Relaxed structures from a DFT study of Cr on Ga's site in GaAlAs2 (P-4m2)

They can include metastable forms and reference structures, such as a clean host or a free molecule. Learned potentials proposed many of the starting structures, and made any amorphous part.

A periodic cell (Al12As24CrGa11, charge +3), relaxed in r2SCAN:
48
Lattice="-4.0142 -8.0284 -5.6691 4.0142 -8.0284 5.6691 -8.0284 4.0142 5.6691" pbc="T T T"
Cr -4.032 -7.996 -5.633
Al -6.031 -6.059 -2.851
As -6.039 -4.038 -1.461
As -2.022 -12.02 -1.416
As -6.003 -8.034 -1.42
As -2.025 -8.02 -1.403
As -2.034 -4.001 -1.415
Ga -4.025 -12.018 -0.003
Ga -4.027 -8.043 0.022
Ga -7.999 -4.046 0.03
Ga -4.047 -4.041 -0.001
As 0.027 -14.08 1.324
As -0.008 -1.91 1.296
As -4.034 -10.054 1.448
As -8.032 -6.057 1.419
As -4.016 -6.032 1.42
As 0.008 -6.029 1.441
As -8.013 -2.01 1.395
As -4.023 -2.029 1.412
As -0.002 -10.014 1.451
Al -6.051 -10.025 2.826
Al -2.021 -10.041 2.837
Al -10.021 -5.996 2.829
Al -6.015 -6.023 2.823
Al -2.011 -6.007 2.826
Al -9.997 -2.021 2.832
Al -6.027 -2.03 2.836
Al -2.033 -1.996 2.831
As -5.985 -8.037 4.241
As -1.982 -8.02 4.219
As -6.014 -4.027 4.249
As -1.986 -4.004 4.22
As -6.006 -0.003 4.244
As -6.181 -12.073 4.363
As 2.108 -8.019 4.382
Ga -8.005 -7.953 5.604
Ga -3.99 -4.004 5.635
Ga -8.019 -0.063 5.61
Ga -3.983 -8.027 5.662
Ga -0.061 -8.031 5.732
Ga -8.011 -4.011 5.652
Ga -4.001 -0.018 5.652
As -4.008 -6.002 7.062
As -0.005 -5.991 7.088
As -4.021 -2.025 7.075
Al -2.024 -6.054 8.477
Al -5.986 -6.03 8.485
Al -5.991 -1.967 8.503

A periodic cell (Al12As24CrGa11, charge +3, atomic moments summing to 2 μB), relaxed in r2SCAN:
48
Lattice="-4.0142 -8.0284 -5.6691 4.0142 -8.0284 5.6691 -8.0284 4.0142 5.6691" pbc="T T T"
Al -6.036 -6.032 -2.848
As -2.02 -12.015 -1.414
As -6.015 -8.031 -1.412
As -1.999 -8.03 -1.406
As -6.024 -4.031 -1.424
As -2.011 -4.036 -1.424
Cr -0.004 -16.044 0.002
Ga -4.003 -8.038 -0.022
Ga -8.017 -4.021 -0.005
Ga -4.013 -4.024 -0.03
As -0.009 -14.051 1.393
As -4.009 -10.036 1.448
As 0.01 -10.027 1.447
As -8.024 -6.032 1.419
As -4.006 -6.023 1.438
As 0.01 -6.026 1.446
As -8.03 -2.017 1.419
As -4.022 -2.022 1.422
As -0.006 -1.995 1.383
Al -6.028 -10.025 2.827
Al -1.996 -10.034 2.83
Al -10.027 -6.008 2.807
Al -6.016 -6.023 2.814
Al -1.997 -6.022 2.825
Al -10.028 -2.024 2.81
Al -6.025 -2.018 2.809
Al -2.022 -2 2.809
As -6.022 -0.017 4.241
As -6.047 -12.045 4.269
As -6.014 -8.018 4.253
As -2.007 -8.029 4.257
As 2.023 -8.029 4.29
As -6.027 -4.014 4.257
As -2.004 -3.995 4.255
Ga -8.023 -7.991 5.636
Ga -4.016 -4.011 5.635
Ga -8.02 -0.032 5.638
Ga -4.016 -0.013 5.631
Ga -4.008 -8.021 5.654
Ga -0.025 -8.019 5.69
Ga -8.017 -4.014 5.67
Ga -0.002 -4.012 5.652
As -4.018 -6.014 7.088
As -0.015 -6.008 7.112
As -4.015 -2 7.096
Al -6.002 -6.033 8.499
Al -2.029 -6.034 8.497
Al -6.004 -1.992 8.502

A periodic cell (Al12As24CrGa11, charge +1, atomic moments summing to 2 μB), relaxed in r2SCAN:
48
Lattice="-4.0142 -8.0284 -5.6691 4.0142 -8.0284 5.6691 -8.0284 4.0142 5.6691" pbc="T T T"
Cr -4.016 -8.023 -5.633
Al -6.043 -6.029 -2.83
As -2.02 -12.032 -1.426
As -6.016 -8.033 -1.425
As -2.012 -8.031 -1.419
As -6.03 -4.016 -1.431
As -2.026 -4.02 -1.435
Ga -4.02 -12.031 0.003
Ga -4.017 -8.031 0.007
Ga -8.022 -4.022 0.021
Ga -4.025 -4.025 -0.001
As -0.011 -14.038 1.393
As -4.016 -10.039 1.43
As 0.006 -10.026 1.437
As -8.021 -6.034 1.415
As -4.008 -6.025 1.416
As 0.011 -6.035 1.431
As -8.021 -2.004 1.416
As -4.018 -2.015 1.414
As -0.004 -2.02 1.383
Al -6.031 -10.021 2.831
Al -2.01 -10.037 2.836
Al -10.023 -6.01 2.823
Al -6.011 -6.017 2.824
Al -2.003 -6.016 2.829
Al -10.024 -2.022 2.823
Al -6.018 -2.02 2.828
Al -2.022 -2.004 2.831
As -6.005 -8.021 4.237
As -1.994 -8.025 4.234
As -6.017 -4.019 4.238
As -1.998 -4.013 4.234
As -6.017 -0.011 4.232
As -6.069 -12.043 4.279
As 2.043 -8.024 4.287
Ga -8.021 -7.987 5.625
Ga -8.03 -0.045 5.623
Ga -3.998 -8.028 5.664
Ga -0.018 -8.026 5.7
Ga -8.019 -4.016 5.653
Ga -4.007 -4.006 5.653
Ga -4.013 -0.004 5.658
As -4.013 -6.014 7.069
As -0.017 -6.003 7.098
As -4.008 -2.009 7.079
Al -5.998 -6.032 8.497
Al -2.033 -6.036 8.5
Al -5.996 -1.988 8.499

A periodic cell (Al12As24CrGa11, charge -1, atomic moments summing to 3.2 μB), relaxed in r2SCAN:
48
Lattice="-4.0142 -8.0284 -5.6691 4.0142 -8.0284 5.6691 -8.0284 4.0142 5.6691" pbc="T T T"
Al -2.001 -10.052 -2.816
Al -6.015 -6.004 -2.821
Al -2.007 -5.998 -2.818
As -2.005 -12.07 -1.43
As -6.028 -8.024 -1.419
As -1.995 -8.024 -1.429
As -6.002 -3.997 -1.413
As -1.994 -3.982 -1.421
Ga -0.015 -12.107 0.015
Ga -4.005 -8.024 -0.014
Ga -0.002 -8.027 -0.002
Ga -8.027 -4.007 -0.025
Ga -3.997 -3.995 0.004
Ga 0.007 -3.951 0.012
As -0.005 -10.056 1.396
As -4.005 -10.033 1.395
As -8.03 -6.015 1.419
As -4.017 -6.019 1.415
As -0.012 -6 1.393
As -8.031 -2.01 1.425
As -4.008 -1.988 1.421
As 0.001 -14.079 1.481
As 0.015 -1.981 1.481
Al -6 -10.068 2.82
Al -2.005 -10.038 2.823
Al 1.991 -10.013 2.817
Al -6.028 -6.032 2.833
Al -2.009 -6.022 2.828
Al 1.981 -6.045 2.817
Al -6.018 -1.998 2.831
Al -1.997 -2.011 2.846
As -5.983 -12.051 4.218
As -6.04 -8.05 4.234
As -2.034 -8.032 4.233
As 1.969 -8.027 4.208
As -6.023 -4.016 4.238
As -2.02 -4.025 4.25
As -6.019 0.013 4.239
Ga 0.001 -8.028 5.624
Ga -4.034 -8.04 5.66
Ga -4.019 -4.024 5.677
Ga 0.004 -4.029 5.66
Ga -4.016 -0.001 5.675
As -4.014 -6.036 7.088
As 0.016 -6.038 7.074
As -4.017 -2.013 7.092
Al -1.979 -6.003 8.486
Cr -4.021 -4.015 11.321

A periodic cell (Al12As24CrGa11, charge -3), relaxed in r2SCAN:
48
Lattice="-4.0142 -8.0284 -5.6691 4.0142 -8.0284 5.6691 -8.0284 4.0142 5.6691" pbc="T T T"
Al -2.03 -10.046 -2.809
Al -5.957 -6.02 -2.835
Al -2.03 -6.002 -2.817
As -2.001 -12.093 -1.443
As -6.017 -8.015 -1.408
As -1.981 -8.021 -1.422
As -6.015 -4 -1.428
As -2.007 -3.97 -1.437
Ga -8.105 -4.006 -0.053
Ga -0.007 -12.153 0.046
Ga -8.036 -8.012 -0.002
Ga -3.983 -8.024 0.017
Ga 0.007 -8.026 0.013
Ga -4.008 -3.974 0.005
Ga -0.013 -3.908 0.052
As 0.038 -14.201 1.409
As -4.016 -10.054 1.409
As 0.006 -10.063 1.368
As -8.049 -6.004 1.428
As -4.017 -5.997 1.42
As -0.003 -5.995 1.373
As -8.044 -2.017 1.426
As -3.999 -1.982 1.437
As 0.028 -1.869 1.429
Al -6.023 -10.118 2.839
Al -1.985 -10.04 2.814
Al -6.038 -6.036 2.829
Al -1.989 -6.029 2.821
Al -6.027 -1.983 2.828
Al -1.954 -1.992 2.843
As -6.04 -8.061 4.214
As -1.987 -8.038 4.232
As 2.08 -8.035 4.223
As -6.026 -4.012 4.225
As -1.994 -4.027 4.236
As -6.041 0.026 4.231
As -6.185 -12.047 4.324
Ga -4.018 -8.047 5.646
Ga 0.077 -8.018 5.643
Cr 3.933 -8.04 5.675
Ga 0.016 -4.053 5.677
Ga -4.01 -4.026 5.652
As -4.013 -6.029 7.064
As 0.016 -6.037 7.115
As -4.018 -2.014 7.062
Al -6.031 -5.985 8.476
Al -2.003 -5.955 8.515
Al -6.035 -2.056 8.477

A periodic cell (Al12As24CrGa11, charge -3, atomic moments summing to 3.3 μB), relaxed in r2SCAN:
48
Lattice="-4.0142 -8.0284 -5.6691 4.0142 -8.0284 5.6691 -8.0284 4.0142 5.6691" pbc="T T T"
Al -2.046 -10.069 -2.838
Al -5.983 -6.004 -2.847
Al -2.042 -5.982 -2.831
As -2.013 -8.025 -1.454
As -1.988 -12.076 -1.436
As -6.023 -8.023 -1.434
As -5.981 -3.992 -1.426
As -1.96 -3.986 -1.423
Ga -8.006 -8.03 0.03
Ga -4.01 -8.019 -0.01
Ga -0.032 -8.031 -0.008
Ga -8.018 -3.998 -0.038
Ga -3.965 -3.989 0.005
Ga -0.001 -12.085 0.057
Ga 0.03 -3.971 0.064
As 0.004 -14.066 1.44
As -4.013 -10.02 1.381
As -0.021 -10.026 1.391
As -8.043 -6.002 1.421
As -4.028 -6.022 1.408
As -0.025 -6.038 1.393
As -8.041 -2.018 1.437
As -4.012 -1.986 1.425
As -0.002 -1.986 1.439
Al -5.994 -10.053 2.832
Al -2.014 -10.018 2.821
Al 1.969 -10.01 2.833
Al 1.966 -6.068 2.838
Al -6.034 -6.045 2.833
Al -2.018 -6.043 2.828
Al -6.019 -1.978 2.836
Al -1.973 -2.014 2.827
As -5.961 -12.039 4.196
As -6.034 -8.041 4.245
As 1.959 -8.043 4.211
As -6.032 -4.014 4.233
As -2.018 -4.03 4.24
As -2.048 -8.033 4.251
As -6.005 0.013 4.257
Ga 0.006 -8.037 5.634
Ga -4.034 -8.035 5.696
Ga -4.017 -4.029 5.683
Ga 0.023 -4.038 5.67
As 0.015 -6.055 7.074
As -4.024 -6.025 7.108
As -4.024 -2.021 7.104
Al -1.972 -6.004 8.506
Cr -4.003 -4.01 11.272

A periodic cell (Al12As24CrGa11, charge -2, atomic moments summing to 3.7 μB), relaxed in r2SCAN:
48
Lattice="-4.0142 -8.0284 -5.6691 4.0142 -8.0284 5.6691 -8.0284 4.0142 5.6691" pbc="T T T"
Al -2.038 -10.07 -2.839
Al -5.982 -5.991 -2.849
Al -2.034 -5.979 -2.832
As -1.999 -8.024 -1.459
As -1.997 -12.071 -1.423
As -6.021 -8.024 -1.444
As -5.997 -3.994 -1.414
As -1.974 -3.989 -1.409
Ga -0.019 -12.071 0.044
Ga -8.021 -8.031 -0.001
Ga -4 -8.022 -0.03
Ga -0.018 -8.031 -0.008
Ga -8.029 -3.999 -0.036
Ga -3.987 -3.991 -0.005
Ga 0.008 -3.987 0.049
As 0.013 -14.026 1.449
As -4.009 -10.026 1.387
As -0.011 -10.03 1.398
As -8.036 -6.012 1.417
As -4.018 -6.018 1.41
As -0.012 -6.033 1.401
As -8.036 -2.009 1.431
As -4.005 -1.989 1.42
As 0.005 -2.029 1.45
Al -5.995 -10.068 2.838
Al -2.009 -10.031 2.822
Al 1.977 -10.01 2.84
Al 1.976 -6.066 2.845
Al -6.031 -6.03 2.831
Al -2.011 -6.033 2.831
Al -6.015 -1.993 2.829
Al -1.974 -2.028 2.827
As -5.976 -12.042 4.216
As -6.049 -8.037 4.24
As -2.048 -8.035 4.244
As 1.986 -8.043 4.215
As -6.026 -4.013 4.239
As -6.022 0.007 4.248
As -2.028 -4.032 4.253
Ga 0.017 -8.028 5.609
Cr -8.017 -12.04 5.654
Ga -4.047 -8.032 5.671
Ga -4.022 -4.026 5.69
Ga 0.004 -4.035 5.659
As -4.019 -6.033 7.108
As 0.018 -6.045 7.075
As -4.018 -2.01 7.103
Al -1.973 -5.993 8.508

A periodic cell (Al12As24CrGa11, atomic moments summing to 2.6 μB), relaxed in r2SCAN:
48
Lattice="-4.0142 -8.0284 -5.6691 4.0142 -8.0284 5.6691 -8.0284 4.0142 5.6691" pbc="T T T"
Cr -4.008 -8.019 -5.65
Al -2.003 -10.042 -2.799
Al -6.03 -6.01 -2.797
Al -1.999 -6.003 -2.8
As -1.995 -12.065 -1.42
As -6.029 -8.025 -1.408
As -1.997 -8.023 -1.41
As -6.056 -3.998 -1.402
As -2.02 -3.987 -1.407
Ga -4.01 -8.022 0.001
Ga -8.094 -4.012 -0.003
Ga -4.033 -4.004 0.014
Ga -0.004 -3.964 -0.001
As 0.006 -10.054 1.407
As -3.999 -10.036 1.404
As -8.05 -6.02 1.421
As -4.015 -6.021 1.424
As 0.001 -6.002 1.407
As -8.044 -2.004 1.42
As -4.008 -1.998 1.431
As -0.001 -14.06 1.488
As -0.005 -1.982 1.484
Al -6.017 -10.034 2.786
Al -1.999 -10.044 2.827
Al -6.032 -6.022 2.823
Al -1.999 -6.023 2.83
Al -6.03 -2.002 2.825
Al -2.016 -2.015 2.871
As -6.074 -12.045 4.178
As -6.016 -8.044 4.219
As -1.973 -8.037 4.231
As 2.061 -8.034 4.194
As -6.024 -4.014 4.231
As -6.035 0.012 4.23
As -2.005 -4.032 4.255
Ga -4 -8.047 5.638
Ga -8.013 -8.071 5.663
Ga 0.057 -8.036 5.656
Ga -8.019 -4.01 5.668
Ga -4.018 -4.024 5.658
Ga 0.012 -4.024 5.668
Ga -4.031 0.008 5.662
As -4.014 -6.043 7.053
As 0.022 -6.031 7.083
As -4.018 -2.007 7.06
Al -6.011 -6.034 8.47
Al -2.005 -6.033 8.456
Al -6.014 -2.002 8.474

A periodic cell (Al24As48CrGa23, charge +1, atomic moments summing to 2 μB), relaxed in r2SCAN:
96
Lattice="8.0284 0 -11.3381 4.0142 12.0426 -5.6691 8.0284 4.0142 11.3381" pbc="T T T"
As 10.032 8.036 -12.764
As 10.029 12.044 -12.749
As 14.052 12.046 -12.749
Ga 12.036 8.037 -11.34
Ga 12.04 12.043 -11.333
As 8.025 1.991 -9.94
As 8.028 6.019 -9.918
As 12.042 6.026 -9.925
As 8.023 10.037 -9.91
As 12.035 10.038 -9.915
As 16.056 14.056 -9.91
Al 10.047 1.998 -8.499
Al 10.04 6.017 -8.51
Al 10.032 10.027 -8.499
Al 14.044 10.036 -8.507
Al 14.049 14.047 -8.499
As 6.021 4.012 -7.096
As 10.026 4.013 -7.094
As 6.027 8.02 -7.095
As 10.036 8.018 -7.089
As 14.045 8.031 -7.094
As 6.003 12.042 -7.063
As 10.028 12.043 -7.101
As 14.037 12.04 -7.093
Ga 8.022 4.005 -5.67
Ga 12.043 4.008 -5.677
Ga 8.033 8.024 -5.671
Ga 12.045 8.024 -5.669
Ga 12.033 12.046 -5.669
Ga 16.041 12.037 -5.674
Ga 8.049 12.041 -5.643
As 8.033 6.016 -4.255
As 12.038 10.035 -4.254
As 16.052 10.037 -4.251
As 4.015 10.052 -4.27
As 4.009 2.004 -4.244
As 8.027 2.005 -4.244
As 4.014 6.02 -4.248
As 12.04 6.01 -4.249
As 8.028 10.028 -4.247
As 16.05 14.043 -4.248
As 12.038 14.051 -4.25
Al 6.018 2.015 -2.833
Al 6.028 6.025 -2.843
Al 10.036 6.026 -2.835
Al 14.055 6.035 -2.843
Al 6.035 10.046 -2.825
Al 10.039 10.036 -2.835
Al 14.044 10.041 -2.843
Al 18.056 10.044 -2.843
Al 14.04 14.05 -2.835
Al 18.046 14.064 -2.832
As 2.013 4.022 -1.425
As 6.023 4.023 -1.425
As 10.034 4.017 -1.427
As 14.063 4.018 -1.395
As 6.011 8.028 -1.427
As 10.03 8.032 -1.424
As 14.037 8.034 -1.426
As 10.032 12.043 -1.425
As 14.043 12.042 -1.425
Ga 4.021 4.02 -0.002
Ga 8.027 4.017 0.003
Ga 12.017 4.014 0.024
Cr 16.053 4.014 0.002
Ga 8.023 8.03 -0.006
Ga 12.031 8.036 -0.002
Ga 16.052 8.047 -0.03
Ga 8.039 12.043 0.009
Ga 12.036 12.039 -0.005
Ga 16.044 12.046 -0.006
As 4.015 2.013 1.421
As 8.021 6.024 1.416
As 12.034 6.029 1.42
As 8.023 10.034 1.419
As 12.035 10.038 1.419
As 12.038 14.052 1.413
Al 6.023 2.008 2.836
Al 6.017 6.027 2.831
Al 10.024 6.027 2.832
Al 14.029 6.01 2.838
Al 10.028 10.033 2.828
Al 14.043 10.029 2.824
Al 10.044 14.037 2.831
Al 14.033 14.036 2.83
As 6.018 4.018 4.239
As 10.027 4.017 4.24
As 10.028 8.032 4.245
As 10.025 12.039 4.247
Ga 12.04 12.022 5.643
Ga 8.022 4.018 5.659
Ga 12.024 4.012 5.669
Ga 8.019 8.035 5.664
Ga 12.031 8.026 5.66
As 8.026 6.022 7.083
Al 10.021 6.036 8.499

A periodic cell (Al24As48CrGa23, charge -1, atomic moments summing to 3.2 μB), relaxed in r2SCAN:
96
Lattice="8.0284 0 -11.3381 4.0142 12.0426 -5.6691 8.0284 4.0142 11.3381" pbc="T T T"
Al 10.077 10.04 -14.186
As 10.043 8.025 -12.77
As 10.035 12.046 -12.762
As 14.049 12.042 -12.762
Ga 8.042 8.016 -11.354
Ga 8.012 3.981 -11.308
Ga 12.047 8.026 -11.342
Ga 8.037 12.041 -11.337
Ga 12.04 12.046 -11.343
As 7.977 2.012 -9.861
As 8.023 6.019 -9.922
As 12.037 6.016 -9.919
As 8.048 10.018 -9.947
As 12.053 10.036 -9.92
As 16.057 14.049 -9.924
Al 6.01 2.037 -8.474
Al 9.998 2.01 -8.513
Al 6.023 6.03 -8.497
Al 10.028 6.022 -8.508
Al 6.052 10.032 -8.533
Al 10.039 10.047 -8.518
Al 14.059 10.043 -8.504
As 6.003 4.038 -7.067
As 10.034 4.016 -7.092
As 6.02 8.037 -7.096
As 10.024 8.042 -7.11
As 14.05 8.032 -7.096
As 6.036 11.985 -7.12
As 10.052 12.043 -7.087
As 14.072 12.052 -7.089
Ga 4.007 4.028 -5.65
Ga 8.024 4.018 -5.67
Ga 12.031 4.025 -5.666
Ga 8.023 8.036 -5.674
Ga 12.027 8.045 -5.694
Ga 8.014 12.023 -5.698
Ga 12.059 12.047 -5.675
Ga 16.084 12.056 -5.665
Ga 4.033 8.065 -5.635
As 12.02 6.052 -4.273
As 12.05 10.039 -4.251
As 16.08 14.072 -4.256
As 4.008 2.011 -4.249
As 8.027 2.008 -4.247
As 4.01 6.03 -4.235
As 8.019 6.027 -4.248
As 4.077 10.043 -4.202
As 8.04 10.034 -4.242
As 16.06 10.039 -4.247
As 12.048 14.053 -4.249
Al 14.016 6.031 -2.862
Al 2.003 1.959 -2.824
Al 6.016 2.002 -2.837
Al 10.037 2.016 -2.838
Al 2.007 6.006 -2.824
Al 6.018 6.02 -2.825
Al 10.026 6.026 -2.839
Al 6.043 10.011 -2.807
Al 10.043 10.034 -2.837
Al 14.054 10.037 -2.832
Al 14.068 14.059 -2.844
As 14.024 4.065 -1.47
As 1.987 3.988 -1.421
As 6.001 4.006 -1.42
As 10.014 4.021 -1.422
As 6.048 8.013 -1.392
As 10.041 8.029 -1.418
As 14.05 8.029 -1.425
As 10.036 12.046 -1.429
As 14.054 12.05 -1.43
Ga 3.991 3.997 0.003
Ga 8.011 4.017 -0.005
Ga 12.054 4.031 -0.04
Cr 16.048 4.018 -0.003
Ga 8.047 8.022 0.024
Ga 12.048 8.028 0.004
Ga 8.022 12.048 -0.008
Ga 12.044 12.05 -0.005
As 3.997 1.986 1.419
As 8.035 6.014 1.437
As 12.045 6.021 1.422
As 8.041 10.044 1.429
As 12.046 10.042 1.421
As 12.046 14.051 1.418
Al 6.012 2.009 2.823
Al 6.016 6.02 2.834
Al 10.048 6.026 2.839
Al 10.047 10.058 2.848
Al 10.033 14.096 2.836
As 6.013 4.014 4.248
As 10.042 4.019 4.249
As 10.037 8.039 4.249
As 10.06 12.074 4.251
Ga 8.028 4.015 5.666
Ga 8.029 8.027 5.672
As 8.022 6.021 7.089

A periodic cell (Al24As48CrGa23, charge -2, atomic moments summing to 3.7 μB), relaxed in r2SCAN:
96
Lattice="8.0284 0 -11.3381 4.0142 12.0426 -5.6691 8.0284 4.0142 11.3381" pbc="T T T"
Al 10.075 10.011 -14.189
As 10.026 8.018 -12.753
As 10.041 12.041 -12.787
As 14.038 12.038 -12.788
Ga 12.038 12.042 -11.358
Cr 8.024 0 -11.33
Ga 8.027 4.006 -11.278
Ga 8.037 8.032 -11.329
Ga 12.045 8.02 -11.347
Ga 8.058 12.044 -11.34
As 8.028 2.04 -9.891
As 8.023 6.049 -9.904
As 12.038 6.018 -9.909
As 8.037 10.034 -9.931
As 12.052 10.033 -9.925
As 16.053 14.033 -9.931
Al 6.058 2.03 -8.516
Al 10.001 2.029 -8.517
Al 6.027 6.043 -8.485
Al 10.027 6.03 -8.495
Al 14.056 10.037 -8.503
Al 6.046 10.078 -8.488
Al 10.04 10.052 -8.518
As 6.011 4.03 -7.086
As 10.053 4.024 -7.079
As 14.052 8.03 -7.085
As 6.006 8.051 -7.086
As 10.026 8.05 -7.099
As 6.052 12.043 -7.103
As 10.075 12.047 -7.087
As 14.08 12.05 -7.091
Ga 4.025 4.013 -5.661
Ga 8.028 4.025 -5.68
Ga 8.013 8.044 -5.673
Ga 12.027 8.036 -5.678
Ga 8.023 12.046 -5.717
Ga 12.072 12.044 -5.673
Ga 16.088 12.05 -5.661
Ga 12.04 4.028 -5.646
Ga 4.018 8.037 -5.617
As 4.019 2.011 -4.261
As 8.028 2.009 -4.26
As 4.008 5.995 -4.238
As 8.016 6.03 -4.247
As 12.041 6.048 -4.246
As 4.017 9.999 -4.227
As 8.023 10.049 -4.249
As 12.046 10.038 -4.243
As 16.059 10.033 -4.238
As 12.046 14.05 -4.242
As 16.067 14.061 -4.247
Al 5.988 10.011 -2.853
Al 2.031 1.968 -2.815
Al 6.022 2 -2.845
Al 10.034 2.015 -2.845
Al 2.012 6.005 -2.816
Al 6.011 6.015 -2.826
Al 10.026 6.021 -2.838
Al 14.034 5.991 -2.809
Al 10.025 10.034 -2.838
Al 14.051 10.025 -2.818
Al 14.064 14.05 -2.836
As 1.984 3.999 -1.414
As 5.998 4.002 -1.419
As 10.001 4.015 -1.421
As 14.016 4.013 -1.441
As 6.042 8.02 -1.408
As 10.041 8.026 -1.416
As 14.066 8.021 -1.41
As 10.035 12.045 -1.422
As 14.05 12.044 -1.415
Ga 3.988 4.001 0.004
Ga 8.005 4.01 -0.006
Ga 12.05 4.014 -0.046
Ga 8.035 8.014 0.015
Ga 12.058 8.021 0.007
Ga 8.003 12.041 -0.023
Ga 12.042 12.055 0.015
As 4.007 1.996 1.424
As 8.037 6.009 1.439
As 12.054 6.009 1.421
As 8.033 10.036 1.421
As 12.047 10.037 1.429
As 12.044 14.055 1.444
Al 6.011 2.012 2.833
Al 6.019 6.018 2.842
Al 10.057 6.018 2.839
Al 10.038 10.046 2.845
Al 10.015 14.083 2.85
As 10.058 12.052 4.25
As 6.024 4.016 4.262
As 10.05 4.013 4.256
As 10.037 8.03 4.252
Ga 8.04 4.013 5.685
Ga 8.034 8.014 5.687
As 8.03 6.014 7.114

A periodic cell (Al24As48CrGa23, atomic moments summing to 2.6 μB), relaxed in r2SCAN:
96
Lattice="8.0284 0 -11.3381 4.0142 12.0426 -5.6691 8.0284 4.0142 11.3381" pbc="T T T"
Al 10.03 6.016 -14.168
Al 10.042 10.048 -14.173
As 10.04 8.029 -12.767
As 14.043 12.048 -12.753
As 10.034 12.047 -12.748
Cr 8.055 0.085 -11.313
Ga 8.027 4.01 -11.318
Ga 12.039 8.034 -11.337
Ga 12.04 12.046 -11.327
As 8.03 6.026 -9.913
As 12.038 6.022 -9.92
As 8.04 10.02 -9.936
As 12.041 10.037 -9.91
As 16.053 14.044 -9.922
As 8.004 2.046 -9.823
Al 10.031 2.032 -8.467
Al 6.019 6.021 -8.501
Al 10.037 6.026 -8.499
Al 10.032 10.036 -8.502
Al 14.051 10.036 -8.504
Al 14.055 14.051 -8.496
Al 6.004 2.038 -8.449
As 6.005 4.041 -7.053
As 10.046 4.036 -7.063
As 6.019 8.027 -7.095
As 10.033 8.032 -7.086
As 14.043 8.028 -7.094
As 5.994 11.988 -7.133
As 10.019 12.045 -7.088
As 14.043 12.041 -7.088
Ga 8.027 4.02 -5.654
Ga 12.053 4.022 -5.654
Ga 8.021 8.028 -5.669
Ga 12.041 8.023 -5.665
Ga 7.997 12.037 -5.674
Ga 12.032 12.042 -5.668
Ga 16.056 12.037 -5.672
As 16.057 10.029 -4.251
As 4.01 10.073 -4.276
As 4.01 2.009 -4.245
As 8.029 2.011 -4.235
As 4.007 6.038 -4.239
As 8.028 6.026 -4.236
As 12.051 6.023 -4.229
As 8.018 10.034 -4.247
As 12.043 10.031 -4.248
As 12.038 14.049 -4.247
As 16.065 14.046 -4.25
Al 6.016 2.01 -2.83
Al 6.018 6.026 -2.829
Al 10.038 6.025 -2.826
Al 14.068 6.01 -2.829
Al 6.009 10.048 -2.837
Al 10.031 10.032 -2.844
Al 14.052 10.027 -2.837
Al 14.053 14.047 -2.844
As 2 4 -1.417
As 6.024 4.017 -1.418
As 10.053 4.017 -1.416
As 14.096 3.978 -1.431
As 6.015 8.036 -1.423
As 10.038 8.034 -1.42
As 14.056 8.02 -1.417
As 10.028 12.037 -1.433
As 14.05 12.038 -1.433
Ga 4.01 4.01 0.001
Ga 8.037 4.015 0.003
Ga 12.077 4.014 0.002
Ga 8.028 8.029 -0.004
Ga 12.046 8.024 0.003
Ga 8.026 12.038 -0.004
Ga 12.038 12.031 -0.018
Ga 16.059 12.034 -0.016
Ga 16.052 16.053 0.002
As 3.991 2.003 1.422
As 8.028 6.023 1.422
As 12.056 6.022 1.429
As 8.029 10.032 1.42
As 12.043 10.033 1.419
As 12.045 14.036 1.397
Al 6.009 2.004 2.825
Al 6.017 6.022 2.83
Al 10.04 6.017 2.83
Al 10.036 10.031 2.833
Al 10.041 14.035 2.812
Al 14.059 14.022 2.794
As 6.015 4.013 4.237
As 10.036 4.009 4.242
As 10.033 8.024 4.244
As 10.034 12.039 4.241
Ga 8.024 4.008 5.654
Ga 8.022 8.026 5.661
Ga 12.024 8.043 5.686
Ga 12.038 12.06 5.665
As 8.03 6.016 7.077
Al 10.027 6.005 8.5

A periodic cell (Al12As24CrGa11, charge +1, net moment 2 μB), relaxed in HSE06:
48
Lattice="-4.0142 -8.0284 -5.6691 4.0142 -8.0284 5.6691 -8.0284 4.0142 5.6691" pbc="T T T"
Cr -4.01 -8.023 -5.624
Al -6.047 -6.028 -2.828
As -2.021 -12.039 -1.427
As -6.016 -8.032 -1.427
As -2.009 -8.03 -1.425
As -6.031 -4.015 -1.428
As -2.024 -4.016 -1.438
Ga -4.024 -12.032 0.003
Ga -4.014 -8.028 0.003
Ga -8.025 -4.023 0.021
Ga -4.022 -4.023 0
As -0.011 -14.018 1.408
As -4.017 -10.036 1.427
As 0.006 -10.029 1.434
As -8.021 -6.031 1.423
As -4.006 -6.024 1.418
As 0.01 -6.029 1.43
As -8.025 -2.004 1.413
As -4.018 -2.013 1.414
As -0.004 -2.039 1.397
Al -6.035 -10.024 2.825
Al -2.01 -10.039 2.834
Al -10.024 -6.013 2.828
Al -6.008 -6.018 2.828
Al -2.003 -6.018 2.833
Al -10.022 -2.019 2.824
Al -6.02 -2.018 2.825
Al -2.024 -2.003 2.832
As -6.005 -8.028 4.233
As -1.995 -8.03 4.236
As -6.022 -4.016 4.237
As -2.005 -4.012 4.236
As -6.011 -0.01 4.229
As -6.055 -12.042 4.268
As 2.04 -8.025 4.28
Ga -8.021 -7.988 5.619
Ga -8.027 -0.041 5.615
Ga -4.001 -8.028 5.663
Ga -0.013 -8.027 5.695
Ga -8.021 -4.014 5.657
Ga -4.014 -4.013 5.655
Ga -4.011 0.001 5.663
As -4.013 -6.019 7.075
As -0.015 -6.008 7.095
As -4.012 -2.01 7.074
Al -6 -6.03 8.495
Al -2.029 -6.034 8.5
Al -5.998 -1.992 8.497
